Relaxed structures: amorphous Si93N7 at 2.383 g/cm³

A learned potential made each cell by melting and quenching, and DFT then relaxed it at 0 K.

A cell of the glass, at a fixed density (N8Si96), relaxed in r2SCAN+rVV10:
104
Lattice="12.5079 0 0 0 12.5079 0 0 0 12.5079" pbc="T T T"
Si 6.575 0.884 0.058
Si 2.214 2.482 0.061
Si 11.034 8.031 0.116
Si 4.853 11.841 0.058
Si 8.736 4.773 0.234
Si 11.439 11.96 0.264
Si 10.843 1.73 0.398
Si 10.955 5.69 0.373
Si 6.336 3.155 0.675
Si 1.811 6.744 0.826
N 8.097 3.302 0.933
Si 7.505 6.674 0.916
N 7.935 0.493 1.082
Si 0.186 2.777 1.305
Si 1.537 9.217 1.275
Si 4.051 6.267 1.416
Si 8.84 1.874 1.604
Si 8.163 11.31 1.61
Si 0.326 5.156 1.949
Si 11.813 9.162 1.987
Si 3.206 2.819 2.133
Si 10.439 11.033 2.186
Si 5.043 4.231 2.28
Si 4.683 11.566 2.35
Si 6.743 8.407 2.462
Si 3.182 9.806 2.842
Si 10.764 6.023 2.903
Si 4.493 7.839 3.076
N 8.749 1.891 3.342
Si 3.461 0.837 3.414
Si 2.015 4.448 3.394
Si 6.717 11.729 3.481
Si 12.404 1.767 3.559
Si 11.722 7.907 3.89
Si 7.194 1.539 4.159
Si 10.172 2.309 4.266
Si 2.296 11.464 4.288
Si 5.431 3.741 4.543
Si 10.286 11.403 4.494
Si 0.011 12.108 4.55
N 4.072 7.02 4.591
Si 10.433 4.563 4.692
Si 6.98 8.28 4.768
Si 2.648 6.073 4.934
Si 1.271 3.048 5.023
Si 3.603 2.35 5.254
Si 0.963 7.649 5.347
Si 10.538 9.246 5.375
Si 6.167 10.45 5.404
N 5.801 5.12 5.609
Si 5.396 6.842 5.646
Si 8.816 7.872 6.098
Si 3.815 10.88 6.061
Si 12.189 4.366 6.161
Si 9.14 5.529 6.397
Si 7.607 1.116 6.455
Si 9.825 1.658 6.463
Si 2.268 9.165 6.601
Si 6.968 4.796 6.844
Si 0.083 12.365 6.878
Si 0.145 6.413 7.2
Si 2.319 5.443 7.297
N 4.977 7.378 7.276
Si 7.413 11.12 7.352
Si 9.735 12.032 7.429
Si 4.233 2.031 7.468
Si 11.152 10.134 7.497
Si 6.44 2.691 7.635
N 0.111 1.365 7.682
Si 11.478 2.747 7.651
Si 3.316 7.465 7.819
Si 0.914 10.516 7.961
Si 8.051 8.867 8.056
Si 3.998 12.255 8.05
N 6.964 5.839 8.28
Si 6.219 7.413 8.482
Si 2.777 3.459 8.618
Si 8.681 5.669 8.768
Si 1.136 1.81 9.03
Si 5.989 11.691 9.148
Si 11.518 7.16 9.23
Si 9.424 0.286 9.706
Si 9.234 7.713 9.689
Si 2.309 12.352 9.69
Si 6.777 3.05 9.862
Si 12.041 3.279 9.855
Si 2.863 8.009 10.051
Si 1.424 9.975 10.237
Si 7.181 0.814 10.315
Si 8.766 4.066 10.47
Si 5.156 8.089 10.556
Si 11.684 9.12 10.552
Si 10.223 2.255 10.717
Si 12.174 5.446 10.743
Si 3.069 4.037 10.925
Si 5.89 10.285 11.042
Si 10.107 10.976 11.037
Si 1.887 6.101 11.097
Si 5.38 4.235 11.301
Si 2.807 0.27 11.942
Si 8.786 8.032 12.03
Si 8.056 10.211 12.028
Si 5.576 6.441 12.132
Si 1.17 11.112 12.354

A cell of the glass, at a fixed density (N6Si92), relaxed in r2SCAN+rVV10:
98
Lattice="12.296 0 0 0 12.296 0 0 0 12.296" pbc="T T T"
Si 12.161 6.184 0.139
Si 3.522 5.386 0.217
Si 8.262 6.452 0.295
Si 5.416 4.054 0.375
Si 10.068 5.047 0.441
Si 6.049 11.142 0.543
Si 1.405 4.521 0.623
Si 9.571 1.213 0.932
Si 3.309 7.562 1.087
Si 0.405 9.914 1.23
Si 0.98 7.675 1.586
Si 10.354 10.197 1.656
Si 8.963 3.287 1.767
Si 3.279 0.885 1.932
Si 5.604 0.748 1.973
Si 6.561 3.073 2.196
Si 6.461 9.755 2.499
Si 8.325 6.697 2.614
Si 1.724 11.456 2.563
Si 8.758 8.953 2.811
Si 10.133 12.231 2.772
Si 1.208 4.208 2.879
Si 4.414 8.407 3.006
Si 3.054 2.843 3.224
Si 0.372 6.374 3.466
Si 12.247 0.247 3.688
Si 10.308 5.79 3.721
Si 6.374 11.771 3.73
Si 10.067 3.484 3.839
Si 12.182 2.605 3.912
Si 3.02 10.046 3.945
Si 6.689 6.292 4.305
Si 8.432 0.401 4.376
Si 6.796 3.928 4.472
Si 4.121 3.866 4.908
N 3.172 2.421 4.991
Si 4.397 6.848 4.999
Si 9.427 8.828 5.056
Si 4.539 11.382 5.086
Si 8.485 2.619 5.277
N 3.395 5.386 5.312
N 5.587 3.62 5.725
Si 0.659 7.186 5.673
Si 7.314 8.13 5.704
Si 0.173 11.302 5.7
Si 10.597 6.909 5.755
Si 1.634 9.436 5.785
Si 3.312 0.954 5.919
Si 0.53 3.265 6.068
Si 1.973 5.265 6.373
Si 5.729 9.78 6.405
Si 10.517 10.329 6.424
Si 9.145 12.102 6.474
Si 1.118 0.91 6.741
Si 4.43 7.979 7.151
Si 10.876 3.849 7.315
Si 5.955 3.83 7.405
Si 7.343 6.737 7.541
Si 9.572 5.911 7.592
Si 7.408 10.977 7.594
Si 9.988 1.657 7.777
Si 7.864 2.545 7.8
N 6.21 5.441 7.866
Si 2.654 9.326 7.931
Si 4.32 0.897 7.995
Si 6.575 0.664 8.366
Si 9.949 9.524 8.526
Si 2.742 4.747 8.636
N 8.208 9.885 8.687
Si 4.344 3.042 8.901
Si 1.017 1.002 9.013
N 6.772 7.508 9.014
Si 3.806 11.119 9.077
Si 11.828 4.535 9.325
Si 10.194 7.385 9.405
Si 5.909 6.082 9.487
Si 11.09 0.731 9.618
Si 1.317 3.202 9.655
Si 7.233 8.953 9.813
Si 1.624 8.491 9.929
Si 0.011 6.717 10.136
Si 10.998 10.805 10.132
Si 8.121 3.304 10.155
Si 3.748 6.124 10.26
Si 2.171 11.907 10.508
Si 6.95 1.297 10.573
Si 5.284 10.08 10.675
Si 10.276 3.757 10.849
Si 4.896 2.369 11.129
Si 8.857 8.201 11.243
Si 3.654 8.332 11.152
Si 0.684 10.238 11.171
Si 6.98 5.016 11.276
Si 11.223 1.797 11.663
Si 9.511 10.361 11.809
Si 1.151 2.557 11.857
Si 3.016 1.208 11.963
Si 8.02 12.122 12.062

A cell of the glass, at a fixed density (N8Si95), relaxed in r2SCAN+rVV10:
103
Lattice="12.4661 0 0 0 12.4661 0 0 0 12.4661" pbc="T T T"
Si 10.529 1.333 0.088
N 4.99 1.169 0.421
Si 0.459 9.061 0.398
Si 3.804 12.303 0.441
Si 4.634 10.124 0.552
Si 9.032 8.351 0.693
Si 1.909 5.779 1.048
N 9.066 1.369 1.082
Si 1.734 3.396 1.113
Si 8.07 2.798 1.27
Si 11.128 4.654 1.346
Si 2.714 8.941 1.324
Si 12.011 2.472 1.522
Si 5.776 6.241 1.462
Si 8.596 12.248 1.648
Si 6.084 1.494 1.713
N 5.96 9.798 1.666
Si 1.793 12.369 1.733
Si 11.243 8.192 1.84
Si 6.903 8.316 1.754
N 6.934 0.032 2.172
Si 3.596 6.926 2.195
Si 0.03 6.242 2.362
N 8.206 3.834 2.704
Si 6.217 11.053 2.881
Si 2.301 10.491 3.035
Si 2.672 3.058 3.21
Si 6.959 5.007 3.17
Si 9.666 4.647 3.26
Si 10.014 11.394 3.44
Si 4.826 2.223 3.562
Si 1.519 1.204 3.816
Si 11.792 1.866 3.847
Si 11.118 9.369 3.842
Si 7.466 8.188 3.952
Si 8.044 10.403 4.195
Si 4.239 11.186 4.159
N 2.274 4.367 4.346
Si 0.691 5.197 4.481
Si 3.705 7.261 4.544
Si 8.631 6.271 4.642
Si 5.659 3.983 4.75
Si 0.824 9.829 4.738
Si 11.245 3.85 4.834
Si 11.044 0.111 5.227
Si 3.647 5.068 5.237
Si 4.429 0.708 5.342
Si 5.665 8.19 5.35
Si 9.921 8.129 5.509
Si 2.041 8.231 5.956
Si 2.201 0.964 6.206
Si 4.816 10.176 6.208
Si 0.609 11.649 6.209
Si 7.935 11.08 6.378
Si 0.78 6.375 6.525
Si 6.753 3.445 6.74
Si 7.865 5.539 6.812
Si 5.971 12.09 6.956
Si 9.567 0.114 7.068
Si 10.608 3.61 7.072
Si 0.35 2.67 7.187
Si 11.28 7.297 7.18
Si 8.353 8.939 7.201
Si 8.686 2.258 7.345
Si 6.564 7.369 7.299
Si 3.639 5.097 7.587
Si 3.348 9.165 7.691
Si 1.398 4.645 8.026
Si 9.868 5.632 7.994
Si 3.275 1.584 8.344
Si 4.968 3.365 8.348
Si 4.47 7.171 8.341
Si 0.243 10.926 8.431
Si 11.67 8.933 8.875
Si 10.899 12.209 9.054
Si 11.999 1.791 9.21
Si 9.305 8.973 9.31
Si 6.834 12.383 9.258
Si 8.037 2.033 9.619
Si 4.566 0.197 9.728
Si 3.63 10.491 9.694
Si 9.721 6.75 10.038
Si 1.629 1.274 10.077
Si 1.612 11.422 10.346
Si 6.21 3.457 10.422
Si 1.367 4.638 10.378
Si 7.517 10.316 10.401
Si 10.214 2.484 10.56
Si 4.475 7.132 10.661
Si 0.112 7.879 10.812
N 11.315 6.639 10.86
Si 5.276 9.349 10.925
N 10.169 4.163 10.97
Si 2.157 6.644 11.26
Si 4.673 1.947 11.368
Si 11.642 5.02 11.382
Si 2.497 2.861 11.461
Si 10.743 11.732 11.473
Si 6.08 5.654 11.579
Si 8.257 6.545 11.776
Si 9.192 4.514 12.426
Si 8.867 10.612 12.352
Si 0.429 11.316 12.379

A cell of the glass, at a fixed density (N6Si92), relaxed in r2SCAN+rVV10:
98
Lattice="12.296 0 0 0 12.296 0 0 0 12.296" pbc="T T T"
Si 2.123 8.923 0.364
Si 10.479 8.43 0.576
Si 0.19 1.383 0.675
Si 9.012 3.066 0.663
Si 6.706 9.137 0.75
Si 6.404 0.526 0.95
Si 5.43 4.176 1.041
Si 0.09 4.926 0.98
Si 3.407 3.023 1.325
Si 3.534 7.328 1.357
Si 10.613 6.304 1.498
Si 0.147 9.21 1.62
Si 11.174 3.066 1.735
Si 9.713 11.625 1.712
Si 8.785 9.433 1.775
Si 3.149 11.473 1.906
Si 4.514 0.974 2.135
Si 1.173 0.177 2.445
Si 5.287 8.385 2.442
Si 1.743 4.242 2.497
Si 7.89 0.37 2.792
Si 11.682 11.09 2.818
Si 8.119 2.729 3.089
Si 6.533 4.521 3.111
Si 2.392 6.326 3.126
Si 0.524 7.714 3.416
N 11.137 3.252 3.519
Si 3.978 10.035 3.566
Si 6.672 6.904 3.7
Si 8.713 8.106 3.728
Si 3.815 2.323 3.759
Si 10.624 6.763 3.835
Si 0.365 3.585 4.31
Si 1.982 1.153 4.422
Si 1.842 9.331 4.516
Si 9.861 2.775 4.639
Si 4.984 4.016 4.75
Si 12.225 10.636 4.986
Si 7.589 11.469 4.982
N 0.749 2.131 5.144
Si 3.517 5.784 5.108
Si 5.201 11.156 5.304
N 10.299 1.291 5.543
N 0.216 4.831 5.554
Si 5.279 7.248 5.613
Si 8.542 9.302 5.653
Si 10.842 5.402 5.814
N 9.802 3.998 5.904
Si 3.446 0.217 6.062
N 0.377 11.918 6.082
Si 11.958 1.198 6.156
Si 8.968 0.501 6.456
Si 1.685 5.151 6.498
Si 10.716 9.69 6.453
Si 4.825 9.276 6.645
Si 2.493 9.176 6.713
Si 5.628 3.25 6.869
Si 1.702 11.379 7.162
Si 7.566 2.057 7.495
Si 9.193 3.683 7.546
Si 3.948 1.866 7.627
Si 1.618 7.227 7.578
Si 8.245 8.003 7.658
Si 6.105 7.095 7.788
Si 11.768 8.077 7.784
Si 2.043 3.286 8.014
Si 10.185 6.422 7.958
Si 9.955 11.261 8.079
Si 0.171 1.958 8.296
Si 5.671 4.939 8.529
Si 1.158 0.038 9.226
Si 8.322 9.897 9.163
Si 10.652 2.984 9.297
Si 7.815 4.588 9.3
Si 5.057 8.61 9.317
Si 5.06 0.736 9.455
Si 3.001 7.374 9.46
Si 6.074 10.798 9.607
Si 7.22 2.129 9.938
Si 11.748 8.915 9.912
Si 11.513 11.245 9.94
Si 10.782 5.174 10.104
Si 3.974 5.328 10.12
Si 2.151 3.943 10.247
Si 3.015 0.299 10.658
Si 8.156 6.528 10.681
Si 9.583 8.463 10.677
Si 9.42 1.776 10.909
Si 1.229 7.745 10.915
Si 0.586 5.473 11.066
Si 6.23 7.644 11.305
Si 2.14 2.163 11.803
Si 10.735 0.084 11.896
Si 3.449 10.765 12.047
Si 5.797 10.943 11.957
Si 4.798 6.051 12.146
Si 6.785 2.613 12.242
Si 9.346 5.235 12.16

A cell of the glass, at a fixed density (N8Si95), relaxed in r2SCAN+rVV10:
103
Lattice="12.4661 0 0 0 12.4661 0 0 0 12.4661" pbc="T T T"
Si 9.09 7.316 0.061
Si 9.112 0.654 0.214
Si 5.082 3.082 0.219
Si 2.887 6.187 0.447
Si 11.433 6.766 0.607
Si 6.879 12.194 0.623
Si 0.758 1.627 0.834
Si 0.723 5.124 0.81
Si 2.897 9.922 0.894
Si 6.873 8.412 0.988
Si 5.727 1.434 1.739
Si 10.58 3.627 1.667
Si 8.317 4.22 1.725
Si 3.902 4.441 1.668
Si 10.988 10.697 1.915
N 6.529 7.027 2.001
Si 3.05 7.889 2.026
Si 10.393 1.313 2.173
Si 1.809 3.447 2.186
Si 8.176 6.498 2.184
Si 11.592 8.435 2.194
Si 7.025 10.45 2.198
Si 2.255 11.532 2.509
Si 12.433 0.026 2.623
Si 7.191 2.68 3.1
N 4.886 4.911 3.077
Si 4.154 0.359 3.172
Si 1.106 8.013 3.23
Si 5.504 6.55 3.307
N 4.235 7.71 3.348
Si 9.053 11.042 3.256
Si 11.392 4.921 3.516
N 8.804 7.197 3.629
Si 10.531 7.158 3.796
Si 8.66 1.046 3.88
Si 5.657 11.204 3.97
Si 1.904 9.952 4.197
Si 5.458 3.735 4.314
Si 2.174 3.3 4.545
Si 0.567 6.242 4.664
N 6.45 6.449 4.77
Si 3.67 8.598 4.751
Si 4.035 1.977 4.869
Si 0.07 0.143 5.083
Si 8.085 6.89 5.17
Si 7.212 12.204 5.341
Si 11.182 3.598 5.47
Si 8.992 10.697 5.586
Si 9.587 1.907 5.862
Si 0.621 2.284 5.902
Si 11.476 7.549 5.895
Si 4.984 10.072 5.929
Si 2.112 5.164 6.011
Si 5.844 5.317 6.031
N 8.834 5.558 6.058
Si 1.193 10.848 6.179
Si 10.577 12.316 6.338
Si 2.892 7.293 6.475
Si 10.52 5.515 6.614
Si 8.39 8.705 6.7
Si 4.094 1.308 7.141
Si 3.377 11.427 7.07
Si 7.766 4.848 7.275
Si 6.503 0.695 7.398
Si 8.052 2.523 7.54
Si 4.843 6.734 7.545
Si 6.176 8.735 7.482
Si 12.069 9.435 7.451
Si 1.854 2.229 7.978
Si 1.347 8.043 8.103
Si 1.975 4.62 8.371
Si 11.437 11.673 8.434
Si 9.832 8.196 8.544
Si 4.996 3.169 8.878
Si 10.902 5.077 8.922
Si 8.78 6.022 9.125
Si 7.29 11.767 9.246
Si 4.111 5.352 9.277
Si 0.408 6.252 9.274
Si 3.849 10.734 9.293
Si 0.355 1.045 9.366
Si 9.372 2.06 9.407
Si 6.009 9.816 9.554
Si 9.58 12.238 9.755
Si 11.449 2.972 9.888
Si 2.598 8.865 9.891
Si 4.472 1.883 10.775
Si 6.514 0.711 10.921
Si 3.836 7.066 10.928
Si 10.243 8.77 10.9
Si 3.387 12.281 11.039
Si 7.575 6.216 11.099
Si 12.348 7.651 11.163
Si 6.011 8.059 11.237
Si 8.158 2.31 11.301
Si 1.095 0.077 11.444
N 9.978 12.134 11.492
N 0.229 10.996 11.579
Si 1.237 9.527 11.677
Si 10.978 10.797 11.988
Si 11.974 3.352 12.225
Si 7.122 4.163 12.179
Si 4.764 10.781 12.219

A cell of the glass, at a fixed density (N6Si92), relaxed in r2SCAN+rVV10:
98
Lattice="12.296 0 0 0 12.296 0 0 0 12.296" pbc="T T T"
Si 11.166 3.302 0.068
Si 9.823 5.266 0.195
Si 9.501 8.724 0.368
Si 11.178 10.272 0.44
Si 7.718 0.966 0.463
Si 3.739 9.715 0.456
Si 1.018 6.291 0.601
Si 5.661 4.999 0.66
Si 0.971 0.623 0.753
Si 6.241 2.791 0.843
Si 1.129 2.934 0.951
Si 6.029 9.854 1.038
Si 9.745 1.829 1.174
Si 4.576 1.133 1.427
Si 2.424 7.994 1.404
Si 11.151 0.013 1.565
Si 2.461 11.374 1.598
Si 0.788 9.651 1.69
Si 6.454 11.992 1.993
Si 9.434 5.732 2.459
N 9.121 2.64 2.6
Si 7.558 3.383 2.602
Si 6.403 6.074 2.585
Si 9.173 8.066 2.636
Si 6.847 8.338 2.639
Si 0.038 5.571 2.833
N 7.848 5.099 2.863
Si 1.571 3.867 3.094
N 10.743 4.854 3.277
Si 4.926 2.375 3.523
Si 3.088 7.632 3.623
Si 10.129 3.264 3.842
Si 11.197 0.292 3.86
N 6.572 2.84 3.903
Si 0.144 9.358 3.891
Si 2.844 11.448 3.915
N 11.332 2.035 4.147
Si 3.624 4.215 4.174
Si 4.783 6.184 4.204
Si 0.919 7.159 4.33
Si 7.168 11.581 4.262
Si 10.25 9.137 4.456
Si 6.256 9.461 4.589
Si 0.518 2.693 4.818
Si 3.828 9.524 4.787
Si 9.458 11.339 4.903
Si 0.693 11.431 4.852
Si 4.095 0.731 5.011
N 9.029 3.503 5.162
Si 7.309 3.262 5.394
Si 2.299 1.799 6.039
Si 5.935 12.155 6.186
Si 5.591 6.852 6.346
Si 0.258 6.279 6.411
Si 3.198 3.863 6.48
Si 11.089 8.16 6.539
Si 11.943 4.031 6.56
Si 6.966 8.73 6.687
Si 9.726 3.611 6.771
Si 6.585 4.905 6.902
Si 2.934 9.283 6.999
Si 6.753 1.769 7.065
Si 10.085 11.951 7.116
Si 0.182 11.714 7.15
Si 0.626 9.415 7.531
Si 9 1.629 7.749
Si 2.165 5.654 7.703
Si 5.123 3.329 7.783
Si 3.842 7.239 7.807
Si 9.163 8.612 7.759
Si 6.025 10.511 7.952
Si 1.508 1.205 8.063
Si 8.466 4.949 8.244
Si 0.135 3.053 8.663
Si 3.8 10.598 8.767
Si 9.708 10.565 8.963
Si 8.755 6.988 9.273
Si 2.837 0.289 9.737
Si 1.122 4.894 9.702
Si 7.533 10.763 9.799
Si 0.961 8.877 9.862
Si 8.852 1.794 10.017
Si 5.24 3.379 10.095
Si 7.607 3.758 10.061
Si 4.549 7.208 10.052
Si 11.226 2.014 10.413
Si 3.288 9.168 10.521
Si 11.685 10.528 10.483
Si 6.878 7.261 10.595
Si 6.979 0.495 10.671
Si 0.178 6.853 10.719
Si 0.612 0.212 10.781
Si 4.684 1.275 11.081
Si 10.23 7.059 11.111
Si 4.198 5.171 11.211
Si 7.444 9.266 11.605
Si 2.084 4.491 11.801
Si 7.6 5.314 11.753
